Relaxed crystal structures

TiTa13C7 (P3), relaxed in r2SCAN:
{"group": "P3", "cell": {"a": 8.214, "c": 4.94}, "sites": [["Ti", "1a", 0, 0, 0.2479], ["Ta", "3d", 0.2847, 0.8577, 0.2535], ["Ta", "3d", 0.7156, 0.1425, 0.2536], ["Ta", "3d", 0.7632, 0.9526, 0.7464], ["Ta", "3d", 0.4765, 0.0954, 0.7453], ["Ta", "1b", "1/3", "2/3", 0.7465], ["C", "3d", 0.2376, 0.0474, 0.0012], ["C", "3d", 0.5242, 0.9048, -0.0001], ["C", "1c", "2/3", "1/3", 0.0009]]}

Ti5Ta7C8 (R3m), relaxed in r2SCAN:
{"group": "R3m", "cell": {"a": 6.211, "c": 22.111}, "sites": [["Ti", "3a", 0, 0, 0], ["Ti", "9b", 0.4998, 0.5002, -0.0004], ["Ti", "3a", 0, 0, 0.2231], ["Ta", "9b", 0.5003, 0.4997, 0.2217], ["Ta", "3a", 0, 0, 0.7781], ["Ta", "9b", 0.4998, 0.5002, 0.7779], ["C", "3a", 0, 0, 0.391], ["C", "9b", 0.5, 0.5, 0.3906], ["C", "3a", 0, 0, 0.6085], ["C", "9b", 0.5003, 0.4997, 0.6082]]}

TiTa17C9 (R3m), relaxed in r2SCAN:
{"group": "R3m", "cell": {"a": 9.317, "c": 14.823}, "sites": [["Ti", "3a", 0, 0, -0.0018], ["Ta", "3a", 0, 0, 0.3333], ["Ta", "3a", 0, 0, 0.6667], ["Ta", "18c", 0.3323, 0.0002, 0.0001], ["C", "9b", 0.8892, 0.1108, 0.9158], ["C", "9b", 0.2221, 0.7779, 0.9156], ["C", "9b", 0.5552, 0.4448, 0.9155], ["Ta", "9b", 0.1108, 0.8892, 0.8312], ["Ta", "9b", 0.4443, 0.5557, 0.8307], ["Ta", "9b", 0.7777, 0.2223, 0.8306]]}

Ti7Ta3C8 (Pm), relaxed in PBEsol:
{"group": "Pm", "cell": {"a": 5.312, "b": 3.068, "c": 12.231, "beta": 90.02}, "sites": [["Ti", "1a", 0, 0, 0], ["Ti", "1b", 0.4999, 0.5, 0.0001], ["C", "1a", 0.3333, 0, 0.1011], ["C", "1b", 0.8335, 0.5, 0.1012], ["Ti", "1a", 0.6661, 0, 0.1973], ["Ti", "1b", 0.1674, 0.5, 0.198], ["C", "1a", 0.0014, 0, 0.3055], ["C", "1b", 0.4995, 0.5, 0.3057], ["Ti", "1a", 0.3346, 0, 0.3974], ["Ta", "1b", 0.8323, 0.5, 0.4002], ["Ta", "1a", 0.6656, 0, 0.5982], ["Ta", "1b", 0.1667, 0.5, 0.5984], ["C", "1a", -0.0004, 0, 0.6949], ["C", "1b", 0.4997, 0.5, 0.6957], ["Ti", "1a", 0.3333, 0, 0.8024], ["Ti", "1b", 0.8328, 0.5, 0.8024], ["C", "1a", 0.6665, 0, 0.8993], ["C", "1b", 0.1665, 0.5, 0.8994]]}

Ti10Ta5C12 (P31m), relaxed in r2SCAN:
{"group": "P31m", "cell": {"a": 5.354, "c": 12.33}, "sites": [["Ti", "3c", 0.6664, 0, 0], ["C", "1a", 0, 0, 0.1016], ["C", "2b", "1/3", "2/3", 0.1014], ["Ti", "3c", 0.3325, 0, 0.1977], ["C", "3c", 0.6668, 0, 0.3061], ["Ti", "1a", 0, 0, 0.3982], ["Ta", "2b", "1/3", "2/3", 0.4008], ["Ta", "3c", 0.3335, 0, 0.5985], ["C", "3c", 0.6658, 0, 0.6947], ["Ti", "1a", 0, 0, 0.8027], ["Ti", "2b", "1/3", "2/3", 0.8023], ["C", "3c", 0.3331, 0, 0.8992]]}

Ti7Ta5C9 (Cm), relaxed in r2SCAN:
{"group": "Cm", "cell": {"a": 5.368, "b": 9.298, "c": 9.996, "beta": 100.31}, "sites": [["C", "2a", 0, 0, 0], ["C", "4b", -0.0005, 0.3335, -0.0002], ["Ti", "2a", 0.708, 0, 0.1218], ["Ti", "4b", 0.7065, 0.3337, 0.1218], ["C", "2a", 0.4185, 0, 0.2567], ["C", "4b", 0.4187, 0.3334, 0.2566], ["Ti", "2a", 0.1236, 0, 0.3716], ["Ta", "4b", 0.1246, 0.3334, 0.3747], ["Ta", "2a", 0.8739, 0, 0.6233], ["Ta", "4b", 0.8743, 0.3332, 0.6232], ["C", "2a", 0.5816, 0, 0.7431], ["C", "4b", 0.5804, 0.3329, 0.7432], ["Ti", "2a", 0.2924, 0, 0.8774], ["Ti", "4b", 0.292, 0.3332, 0.877]]}

Ta9C5 (R-3m), relaxed in PBEsol:
{"group": "R-3m", "cell": {"a": 9.305, "c": 14.834}, "sites": [["C", "3a", 0, 0, 0], ["C", "3b", 0, 0, 0.5], ["C", "6c", 0, 0, 0.3256], ["C", "18f", 0.3314, 0, 0], ["Ta", "18h", 0.1112, 0.8888, 0.085], ["Ta", "18h", 0.443, 0.557, 0.0818], ["Ta", "18h", 0.7786, 0.2214, 0.0843]]}

Ti10Ta5C12 (R3), relaxed in r2SCAN:
{"group": "R3", "cell": {"a": 5.355, "c": 36.982}, "sites": [["Ti", "9b", 0.6665, 0.0001, 0], ["C", "3a", 0, 0, 0.0338], ["C", "3a", 0, 0, 0.3671], ["C", "3a", 0, 0, 0.7004], ["Ti", "9b", 0.3326, 0, 0.0659], ["C", "9b", 0.6668, 0, 0.102], ["Ti", "3a", 0, 0, 0.1327], ["Ta", "3a", 0, 0, 0.4669], ["Ta", "3a", 0, 0, 0.8002], ["Ta", "9b", 0.3336, 0, 0.1995], ["C", "9b", 0.6658, 0, 0.2315], ["Ti", "3a", 0, 0, 0.2676], ["Ti", "3a", 0, 0, 0.6008], ["Ti", "3a", 0, 0, 0.9341], ["C", "9b", 0.3331, 0, 0.2997]]}
